Relaxed structures: Im-3m Li(110) on P63/mcm Hf5Ge3(10-10)

16 cells of Li(110) on 3 of Hf5Ge3(10-10), with [1-10] along [1-213]; the film is strained by −1.2% and −3.0% in the plane and +1.5% along its normal. The learned potential PET-MAD placed the film on the substrate, for up to three pairs of terminations. DFT then relaxed up to 6 Å on each side of the interface, with the rest of the substrate held and the rest of the film rigid, and the same atoms of each slab alone.

The interface (Ge36Hf60Li80), relaxed in r2SCAN+rVV10:
176
Lattice="5.5015 7.9289 0 -11.0031 7.9289 0 0 0 38.4" pbc="T T F"
Ge 1.372 2.413 7.139
Ge -6.88 5.519 7.141
Ge -1.378 5.519 7.141
Ge -4.13 10.342 7.139
Ge 1.372 10.342 7.139
Ge -6.88 13.448 7.141
Hf -8.254 7.936 7.562
Hf -5.505 7.928 7.561
Hf -2.753 7.936 7.562
Hf -0.004 7.928 7.561
Hf 2.749 7.936 7.562
Hf 5.498 7.928 7.561
Hf -1.378 2.96 8.065
Hf -4.132 4.976 8.053
Hf 1.369 4.976 8.053
Hf -6.88 10.889 8.065
Hf -1.378 10.889 8.065
Hf -4.132 12.904 8.053
Ge -9.627 7.018 9.845
Ge -4.126 7.018 9.845
Ge 1.376 7.018 9.845
Ge -6.877 8.84 9.848
Ge -1.376 8.84 9.848
Ge 4.126 8.84 9.848
Hf 1.376 1.995 9.871
Hf -6.879 5.937 9.871
Hf -1.377 5.937 9.871
Hf -4.126 9.924 9.871
Hf 1.376 9.924 9.871
Hf -6.879 13.866 9.871
Hf -1.375 2.974 11.592
Hf -4.126 4.958 11.593
Hf 1.375 4.958 11.593
Hf -6.877 10.903 11.592
Hf -1.375 10.903 11.592
Hf -4.126 12.886 11.593
Hf 0 0 12.153
Hf -8.252 7.929 12.153
Hf -5.501 7.929 12.153
Hf -2.751 7.929 12.153
Hf 0 7.929 12.153
Hf 2.751 7.929 12.153
Ge 1.375 2.421 12.538
Ge -6.877 5.508 12.538
Ge -1.375 5.508 12.538
Ge -4.126 10.35 12.538
Ge 1.375 10.35 12.538
Ge -6.877 13.437 12.538
Ge -1.375 1.543 14.058
Ge -4.126 6.386 14.058
Ge 1.375 6.386 14.058
Ge -6.877 9.472 14.058
Ge -1.375 9.472 14.058
Ge -4.126 14.315 14.058
Hf -5.502 3.964 14.442
Hf -2.751 3.965 14.442
Hf 0 3.965 14.442
Hf 2.751 3.964 14.442
Hf -5.501 11.893 14.442
Hf -2.751 11.893 14.442
Hf -6.879 6.935 15.01
Hf -1.38 6.939 15.016
Hf 4.12 6.937 15.008
Hf -9.622 8.917 15.014
Hf -4.121 8.924 15.024
Hf 1.379 8.922 15.008
Hf -1.383 1.992 16.724
Ge -4.114 3.1 16.724
Ge 1.381 3.085 16.724
Ge -1.399 4.834 16.729
Hf 1.357 5.939 16.723
Hf -4.134 5.951 16.75
Hf -1.388 9.911 16.749
Ge -6.875 12.762 16.725
Ge -1.379 12.769 16.741
Hf -4.136 13.883 16.737
Hf -6.879 9.91 16.751
Ge -4.13 11.027 16.756
Hf -1.398 6.918 18.423
Hf 4.068 6.93 18.387
Hf -6.898 6.961 18.408
Hf 1.348 8.912 18.363
Hf -4.141 8.929 18.457
Hf -9.665 8.954 18.467
Hf 0.003 3.943 18.975
Hf -2.731 3.96 19.041
Hf 2.747 4.015 18.995
Hf 0.025 11.836 18.995
Hf -5.498 11.918 19.04
Hf -2.738 11.944 19.05
Ge -1.385 1.499 19.398
Ge 1.308 6.416 19.419
Ge -4.141 14.361 19.42
Ge -4.203 6.382 19.478
Ge -1.442 9.438 19.474
Ge -6.961 9.486 19.481
Li 0.093 8.027 21.1
Li -5.452 8.114 21.149
Li -2.635 7.605 21.186
Li 5.316 7.726 21.162
Li -8.299 7.842 21.189
Li 2.384 9.547 21.332
Li -6.435 5.532 21.351
Li 2.836 5.918 21.435
Li -3.277 10.28 21.429
Li -8.916 10.507 21.44
Li -0.332 5.412 21.472
Li -0.616 2.56 21.6
Li -0.444 10.628 21.638
Li -3.518 4.931 21.706
Li -6.188 10.786 21.675
Li -4.128 13.114 21.679
Li 1.045 4.136 23.887
Li -7.296 7.057 23.943
Li -4.523 8.039 23.909
Li 3.656 8.077 23.925
Li -10.141 9.058 23.933
Li -1.97 12.027 23.86
Li -7.134 12.856 23.919
Li -1.821 3.241 24.042
Li -1.865 6.148 24.019
Li 0.913 7.152 23.957
Li -1.744 9.015 23.956
Li 1.016 10.083 24.049
Li -7.387 9.856 24.129
Li -4.592 10.991 24.096
Li -4.762 5.089 24.171
Li -4.565 14.168 24.201
Li -0.468 2.105 26.517
Li -3.219 4.087 26.517
Li -0.468 5.079 26.517
Li -5.969 6.07 26.517
Li 2.283 6.07 26.517
Li -3.219 7.061 26.517
Li -8.72 8.052 26.517
Li -0.468 8.052 26.517
Li -5.969 9.043 26.517
Li 2.283 9.043 26.517
Li -3.219 10.034 26.517
Li -8.72 11.025 26.517
Li -0.468 11.025 26.517
Li -5.969 12.016 26.517
Li -3.219 13.008 26.517
Li -5.969 14.99 26.517
Li -1.845 3.096 28.956
Li 0.906 4.088 28.956
Li -4.596 5.079 28.956
Li -1.845 6.07 28.956
Li -7.347 7.061 28.956
Li 0.906 7.061 28.956
Li -4.596 8.052 28.956
Li 3.656 8.052 28.956
Li -10.097 9.043 28.956
Li -1.845 9.043 28.956
Li -7.347 10.034 28.956
Li 0.906 10.034 28.956
Li -4.596 11.025 28.956
Li -1.845 12.017 28.956
Li -7.347 13.008 28.956
Li -4.596 13.999 28.956
Li -0.471 2.114 31.341
Li -3.222 4.096 31.341
Li -0.471 5.087 31.341
Li -5.973 6.078 31.341
Li 2.28 6.078 31.341
Li -3.222 7.069 31.341
Li -8.723 8.061 31.341
Li -0.471 8.061 31.341
Li -5.972 9.052 31.341
Li 2.28 9.052 31.341
Li -3.222 10.043 31.341
Li -8.723 11.034 31.341
Li -0.471 11.034 31.341
Li -5.972 12.025 31.341
Li -3.222 13.016 31.341
Li -5.972 14.998 31.341

The strained slab of Im-3m Li(110) alone (Li80), relaxed in r2SCAN+rVV10:
80
Lattice="5.5015 7.9289 0 -11.0031 7.9289 0 0 0 23.04" pbc="T T F"
Li -0.473 2.09 6.699
Li -3.224 4.072 6.699
Li -0.473 5.064 6.699
Li -5.975 6.055 6.699
Li 2.278 6.055 6.699
Li -3.224 7.046 6.699
Li -8.725 8.037 6.699
Li -0.473 8.037 6.699
Li -5.975 9.028 6.699
Li 2.278 9.028 6.699
Li -3.224 10.019 6.699
Li -8.725 11.01 6.699
Li -0.473 11.01 6.699
Li -5.975 12.002 6.699
Li -3.224 12.993 6.699
Li -5.975 14.975 6.699
Li -1.845 3.075 9.083
Li 0.905 4.066 9.083
Li -4.596 5.057 9.083
Li -1.845 6.048 9.083
Li -7.347 7.039 9.083
Li 0.905 7.039 9.083
Li -4.596 8.03 9.083
Li 3.656 8.03 9.083
Li -10.098 9.022 9.083
Li -1.845 9.022 9.083
Li -7.347 10.013 9.083
Li 0.905 10.013 9.083
Li -4.596 11.004 9.083
Li -1.845 11.995 9.083
Li -7.347 12.986 9.083
Li -4.596 13.977 9.083
Li -0.47 2.081 11.517
Li -3.22 4.063 11.517
Li -0.47 5.054 11.517
Li -5.971 6.045 11.517
Li 2.281 6.045 11.517
Li -3.22 7.036 11.517
Li -8.722 8.027 11.517
Li -0.47 8.027 11.517
Li -5.971 9.019 11.517
Li 2.281 9.019 11.517
Li -3.22 10.01 11.517
Li -8.722 11.001 11.517
Li -0.47 11.001 11.517
Li -5.971 11.992 11.517
Li -3.22 12.983 11.517
Li -5.971 14.965 11.517
Li -1.847 3.072 13.956
Li 0.904 4.063 13.956
Li -4.597 5.054 13.956
Li -1.847 6.045 13.956
Li -7.348 7.037 13.956
Li 0.904 7.037 13.956
Li -4.597 8.028 13.956
Li 3.655 8.028 13.956
Li -10.099 9.019 13.956
Li -1.847 9.019 13.956
Li -7.348 10.01 13.956
Li 0.904 10.01 13.956
Li -4.597 11.001 13.956
Li -1.847 11.992 13.956
Li -7.348 12.983 13.956
Li -4.597 13.974 13.956
Li -0.473 2.09 16.341
Li -3.223 4.072 16.341
Li -0.473 5.063 16.341
Li -5.974 6.054 16.341
Li 2.278 6.054 16.341
Li -3.223 7.045 16.341
Li -8.725 8.036 16.341
Li -0.473 8.036 16.341
Li -5.974 9.027 16.341
Li 2.278 9.027 16.341
Li -3.223 10.018 16.341
Li -8.725 11.01 16.341
Li -0.473 11.01 16.341
Li -5.974 12.001 16.341
Li -3.223 12.992 16.341
Li -5.974 14.974 16.341

The interface (Ge36Hf60Li80), relaxed in r2SCAN+rVV10:
176
Lattice="5.5015 7.9289 0 -11.0031 7.9289 0 0 0 38.4" pbc="T T F"
Hf -6.88 6.084 7.348
Hf -1.379 6.084 7.348
Hf 4.123 6.084 7.348
Ge -9.63 6.998 7.253
Ge -4.128 6.998 7.253
Ge 1.373 6.998 7.253
Ge -6.874 8.86 7.258
Ge -1.372 8.86 7.258
Ge 4.13 8.86 7.258
Hf -9.627 9.773 7.351
Hf -4.126 9.773 7.351
Hf 1.376 9.773 7.351
Hf -4.126 4.941 8.949
Hf 1.376 4.941 8.949
Hf -4.126 12.87 8.949
Hf -1.376 2.986 8.95
Hf -6.877 10.915 8.95
Hf -1.376 10.915 8.95
Hf -0.001 0 9.567
Hf -8.253 7.929 9.565
Hf -5.503 7.929 9.567
Hf -2.752 7.93 9.565
Hf -0.001 7.929 9.567
Hf 2.75 7.929 9.565
Ge 1.378 2.422 9.96
Ge -6.874 5.506 9.958
Ge -1.373 5.506 9.958
Ge -4.123 10.351 9.96
Ge 1.378 10.351 9.96
Ge -6.874 13.435 9.958
Ge -1.375 1.546 11.473
Ge -4.125 6.382 11.471
Ge 1.376 6.382 11.471
Ge -6.877 9.475 11.473
Ge -1.375 9.475 11.473
Ge -4.125 14.31 11.471
Hf -2.752 3.966 11.864
Hf -0.001 3.964 11.866
Hf 2.75 3.966 11.864
Hf -5.503 11.893 11.866
Hf -2.752 11.895 11.864
Hf -0.001 11.893 11.866
Hf -6.877 6.928 12.423
Hf -1.375 6.928 12.423
Hf 4.126 6.928 12.423
Hf -9.628 8.93 12.423
Hf -4.126 8.93 12.423
Hf 1.375 8.93 12.423
Hf -1.375 2.001 14.156
Ge -4.126 3.087 14.156
Ge 1.375 3.087 14.156
Ge -1.375 4.842 14.156
Hf -4.126 5.928 14.156
Hf 1.375 5.928 14.156
Hf -6.877 9.93 14.156
Hf -1.375 9.93 14.156
Ge -4.126 11.016 14.156
Ge -6.877 12.771 14.156
Ge -1.375 12.771 14.156
Hf -4.126 13.857 14.156
Hf -6.876 6.914 15.899
Hf -1.377 6.908 15.898
Hf 4.126 6.924 15.897
Hf -9.626 8.949 15.897
Hf -4.127 8.945 15.899
Hf 1.375 8.934 15.898
Hf -2.756 3.953 16.456
Hf 0 3.964 16.463
Hf 2.755 3.976 16.456
Hf -5.497 11.896 16.467
Hf -2.751 11.893 16.453
Hf -0.004 11.89 16.468
Ge -1.373 1.536 16.818
Ge -4.119 6.407 16.795
Ge 1.373 6.392 16.819
Ge -1.376 9.443 16.804
Ge -6.884 9.452 16.796
Ge -4.126 14.344 16.803
Ge 1.389 2.448 18.401
Ge -6.9 5.491 18.435
Ge -1.389 5.48 18.405
Ge -4.103 10.367 18.434
Ge 1.384 10.359 18.438
Ge -6.885 13.427 18.435
Hf 0.004 0.025 18.748
Hf -5.502 7.929 18.732
Hf -0.005 7.903 18.749
Hf -8.247 7.939 18.778
Hf -2.756 7.919 18.778
Hf 2.751 7.928 18.751
Hf -4.16 5.029 19.173
Hf -6.843 10.83 19.176
Hf -1.375 10.826 19.189
Hf -4.124 12.961 19.188
Hf -1.379 2.926 19.256
Hf 1.379 5 19.256
Li 1.462 2.213 20.898
Li -1.48 5.708 20.905
Li 1.269 9.817 20.908
Li -6.766 13.965 20.901
Li -6.895 5.824 20.98
Li -4.112 10.035 20.976
Li 1.446 6.95 21.577
Li -4.161 7.129 21.562
Li -9.696 7.406 21.554
Li -1.307 8.453 21.554
Li -6.85 8.739 21.564
Li 4.055 8.892 21.574
Li -3.803 4.196 21.971
Li -7.282 11.679 21.966
Li -1.381 11.269 22.067
Li -4.165 12.518 22.065
Li -0.004 3.961 22.404
Li 0.1 1.079 24.038
Li -2.33 3 24.003
Li 2.298 4.925 24.03
Li -5.566 5.052 24.048
Li -2.775 6.039 24.027
Li -8.26 6.81 23.975
Li -0.131 6.849 24.034
Li -2.778 9.036 23.969
Li -8.263 9.806 24.03
Li 0.289 9.882 23.992
Li -5.485 10.803 24.025
Li -5.828 13.91 23.987
Li -5.518 7.924 24.097
Li 2.734 7.93 24.054
Li -2.774 11.886 24.374
Li -1.399 1.975 26.523
Li 1.352 2.966 26.523
Li -4.15 3.957 26.523
Li -1.399 4.949 26.523
Li -6.9 5.94 26.523
Li 1.352 5.94 26.523
Li -4.15 6.931 26.523
Li 4.103 6.931 26.523
Li -9.651 7.922 26.523
Li -1.399 7.922 26.523
Li -6.9 8.913 26.523
Li 1.352 8.913 26.523
Li -4.15 9.904 26.523
Li -1.399 10.895 26.523
Li -6.9 11.886 26.523
Li -4.15 12.877 26.523
Li -0.025 0.984 28.962
Li -2.776 2.966 28.962
Li -0.025 3.957 28.962
Li -5.527 4.949 28.962
Li 2.726 4.949 28.962
Li -2.776 5.94 28.962
Li -8.277 6.931 28.962
Li -0.025 6.931 28.962
Li -5.527 7.922 28.962
Li 2.726 7.922 28.962
Li -2.776 8.913 28.962
Li -8.277 9.904 28.962
Li -0.025 9.904 28.962
Li -5.527 10.895 28.962
Li -2.776 11.886 28.962
Li -5.527 13.869 28.962
Li -1.402 1.984 31.347
Li 1.349 2.975 31.347
Li -4.152 3.966 31.347
Li -1.402 4.957 31.347
Li -6.903 5.948 31.347
Li 1.349 5.948 31.347
Li -4.152 6.939 31.347
Li 4.1 6.939 31.347
Li -9.654 7.931 31.347
Li -1.402 7.931 31.347
Li -6.903 8.922 31.347
Li 1.349 8.922 31.347
Li -4.152 9.913 31.347
Li -1.402 10.904 31.347
Li -6.903 11.895 31.347
Li -4.152 12.886 31.347

The interface (Ge36Hf60Li80), relaxed in r2SCAN+rVV10:
176
Lattice="5.5015 7.9289 0 -11.0031 7.9289 0 0 0 38.4" pbc="T T F"
Hf -1.372 2.806 7.376
Hf -4.131 5.124 7.38
Hf 1.371 5.124 7.38
Hf -6.874 10.735 7.376
Hf -1.372 10.735 7.376
Hf -4.131 13.053 7.38
Hf -8.255 7.926 7.809
Hf -5.503 7.929 7.813
Hf -2.753 7.926 7.809
Hf -0.001 7.928 7.813
Hf 2.748 7.926 7.809
Hf 5.5 7.928 7.813
Ge 1.379 2.437 7.914
Ge -6.878 5.49 7.905
Ge -1.377 5.49 7.905
Ge -4.123 10.366 7.914
Ge 1.379 10.366 7.914
Ge -6.878 13.419 7.905
Ge -1.38 1.51 9.764
Ge -4.132 6.416 9.764
Ge 1.37 6.416 9.764
Ge -6.882 9.439 9.764
Ge -1.38 9.439 9.764
Ge -4.132 14.345 9.764
Hf -2.754 3.966 10.011
Hf -0.003 3.962 10.011
Hf 2.748 3.966 10.011
Hf -5.504 11.891 10.011
Hf -2.754 11.895 10.011
Hf -0.003 11.891 10.011
Hf -6.883 6.893 10.617
Hf -1.381 6.893 10.617
Hf 4.12 6.893 10.617
Hf -9.631 8.961 10.623
Hf -4.13 8.961 10.623
Hf 1.372 8.961 10.623
Hf -1.375 2.001 12.371
Ge -4.126 3.087 12.371
Ge 1.375 3.087 12.371
Ge -1.375 4.842 12.371
Hf -4.126 5.928 12.371
Hf 1.375 5.928 12.371
Hf -6.877 9.93 12.371
Hf -1.375 9.93 12.371
Ge -4.126 11.016 12.371
Ge -6.877 12.771 12.371
Ge -1.375 12.771 12.371
Hf -4.126 13.857 12.371
Hf -6.877 6.928 14.105
Hf -1.375 6.928 14.105
Hf 4.126 6.928 14.105
Hf -9.628 8.93 14.105
Hf -4.126 8.93 14.105
Hf 1.375 8.93 14.105
Hf -5.501 3.965 14.649
Hf -2.752 3.965 14.662
Hf -0.001 3.964 14.652
Hf 2.749 3.969 14.657
Hf -5.501 11.891 14.651
Hf -2.749 11.887 14.659
Ge -1.385 1.539 15.071
Ge -4.122 6.389 15.064
Ge 1.375 6.399 15.07
Ge -6.886 9.469 15.056
Ge -1.367 9.458 15.062
Ge -4.127 14.321 15.057
Ge 1.376 2.421 16.542
Ge -6.874 5.512 16.546
Ge -1.366 5.513 16.544
Ge 1.377 10.342 16.544
Ge -6.871 13.446 16.539
Ge -4.131 10.341 16.556
Hf -0.002 0.004 17
Hf -8.257 7.927 16.986
Hf -5.508 7.936 16.989
Hf -2.749 7.926 16.995
Hf 0.003 7.928 17.047
Hf 2.753 7.932 17.035
Hf 1.401 4.956 17.52
Hf -6.873 10.918 17.533
Hf -1.393 10.898 17.494
Hf -4.125 12.87 17.519
Hf -1.361 2.987 17.556
Hf -4.129 4.939 17.555
Hf -9.596 9.832 19.146
Hf -6.893 6.042 19.159
Hf -1.401 5.995 19.154
Hf -4.147 9.905 19.192
Hf 1.346 9.87 19.155
Hf -6.859 13.861 19.154
Ge -9.626 6.987 19.295
Ge -4.153 7.046 19.277
Ge -6.883 8.872 19.306
Ge 1.425 6.964 19.389
Ge -1.435 8.879 19.365
Ge 4.186 8.865 19.374
Li -0.981 11.3 20.308
Li 0.814 4.509 20.402
Li -1.924 3.319 20.582
Li -4.178 4.916 20.716
Li -7.014 11.078 20.749
Li -4.047 12.713 20.673
Li -0.011 7.879 21.298
Li -2.851 7.461 21.369
Li -8.292 7.976 21.361
Li -5.508 8.023 21.364
Li 2.811 8.386 21.399
Li -5.521 15.313 21.401
Li 2.354 5.871 21.651
Li -2.241 9.883 21.718
Li -0.017 2.089 21.799
Li -6.894 5.303 22.18
Li 0.949 10.317 22.741
Li -1.127 5.479 22.78
Li -4.404 10.928 23.003
Li -6.694 12.987 23.39
Li 1.366 3.899 23.676
Li -4.101 5.291 23.724
Li -7.037 9.975 23.686
Li -3.933 13.839 23.769
Li -1.854 2.766 23.868
Li -4.084 8.307 23.933
Li 1.365 7.144 23.982
Li 4.142 7.826 23.957
Li -1.311 8.374 23.966
Li -9.647 8.827 23.959
Li -6.765 7.138 24.076
Li -1.607 11.402 24.081
Li -0.033 1.944 26.32
Li -2.784 3.927 26.32
Li -0.033 4.918 26.32
Li -5.535 5.909 26.32
Li 2.717 5.909 26.32
Li -2.784 6.9 26.32
Li -8.286 7.891 26.32
Li -0.033 7.891 26.32
Li -5.535 8.882 26.32
Li 2.717 8.882 26.32
Li -2.784 9.873 26.32
Li -8.286 10.864 26.32
Li -0.033 10.864 26.32
Li -5.535 11.855 26.32
Li -2.784 12.847 26.32
Li -5.535 14.829 26.32
Li -1.41 2.936 28.759
Li 1.34 3.927 28.759
Li -4.161 4.918 28.759
Li -1.41 5.909 28.759
Li -6.912 6.9 28.759
Li 1.34 6.9 28.759
Li -4.161 7.891 28.759
Li 4.091 7.891 28.759
Li -9.663 8.882 28.759
Li -1.41 8.882 28.759
Li -6.912 9.873 28.759
Li 1.34 9.873 28.759
Li -4.161 10.864 28.759
Li -1.41 11.856 28.759
Li -6.912 12.847 28.759
Li -4.161 13.838 28.759
Li -0.036 1.953 31.144
Li -2.787 3.935 31.144
Li -0.036 4.926 31.144
Li -5.538 5.917 31.144
Li 2.714 5.917 31.144
Li -2.787 6.909 31.144
Li -8.289 7.9 31.144
Li -0.036 7.9 31.144
Li -5.538 8.891 31.144
Li 2.714 8.891 31.144
Li -2.787 9.882 31.144
Li -8.289 10.873 31.144
Li -0.036 10.873 31.144
Li -5.538 11.864 31.144
Li -2.787 12.855 31.144
Li -5.538 14.838 31.144
